Relaxed crystal structures

In2GeS (I-42d), relaxed in r2SCAN+rVV10:
{"group": "I-42d", "cell": {"a": 5.979, "c": 12.264}, "sites": [["In", "8d", 0.2425, 0.25, 0.125], ["Ge", "4a", 0, 0, 0], ["S", "4b", 0, 0, 0.5]]}

MgIn2GeN4 (I-42m), relaxed in r2SCAN+rVV10:
{"group": "I-42m", "cell": {"a": 4.828, "c": 9.266}, "sites": [["Mg", "2a", 0, 0, 0], ["In", "4d", 0, 0.5, 0.25], ["Ge", "2b", 0, 0, 0.5], ["N", "8i", 0.2298, 0.2298, 0.3892]]}

MgIn2GeN4 (Pmn21), relaxed in r2SCAN+rVV10:
{"group": "Pmn2_1", "cell": {"a": 6.812, "b": 5.813, "c": 5.45}, "sites": [["In", "4b", 0.2478, 0.324, 0], ["Mg", "2a", 0, 0.1577, 0.4974], ["Ge", "2a", 0, 0.8278, 0.0023], ["N", "2a", 0, 0.8325, 0.3433], ["N", "2a", 0, 0.1269, 0.8791], ["N", "4b", 0.2686, 0.3177, 0.3975]]}

AgInTeSe (I212121), relaxed in r2SCAN+rVV10:
{"group": "I2_12_12_1", "cell": {"a": 6.239, "b": 6.37, "c": 12.242}, "sites": [["Ag", "4c", 0, 0.25, 0.1101], ["In", "4c", 0, 0.25, 0.6203], ["Te", "4a", 0.7618, 0, 0.25], ["Se", "4b", 0.25, 0.9871, 0]]}

AgIn2AsS2 (I-4m2), relaxed in r2SCAN+rVV10:
{"group": "I-4m2", "cell": {"a": 4.153, "c": 17.762}, "sites": [["Ag", "2a", 0, 0, 0], ["In", "4e", 0, 0, 0.3378], ["As", "2c", 0, 0.5, 0.25], ["S", "4f", 0, 0.5, 0.5826]]}

AgIn3P2Te2 (P-4m2), relaxed in r2SCAN+rVV10:
{"group": "P-4m2", "cell": {"a": 4.301, "c": 12.629}, "sites": [["Ag", "1a", 0, 0, 0], ["In", "1d", 0, 0, 0.5], ["In", "2f", 0.5, 0.5, 0.2755], ["P", "2g", 0, 0.5, 0.3877], ["Te", "2g", 0, 0.5, 0.8642]]}

ZnInON (Pca21), relaxed in r2SCAN+rVV10:
{"group": "Pca2_1", "cell": {"a": 5.855, "b": 6.803, "c": 5.442}, "sites": [["Zn", "4a", 0.0844, 0.1219, 0], ["In", "4a", 0.0797, 0.6327, 0.003], ["O", "4a", 0.0928, 0.1091, 0.6267], ["N", "4a", 0.0717, 0.639, 0.6118]]}

AgInTeSe (Cc), relaxed in r2SCAN+rVV10:
{"group": "Cc", "cell": {"a": 8.89, "b": 8.899, "c": 7.647, "beta": 126.52}, "sites": [["Ag", "4a", 0.1175, 0.8899, 0], ["In", "4a", 0.6386, 0.8671, 0.0018], ["Se", "4a", 0.0041, 0.8703, 0.2503], ["Te", "4a", 0.5043, 0.8713, 0.252]]}
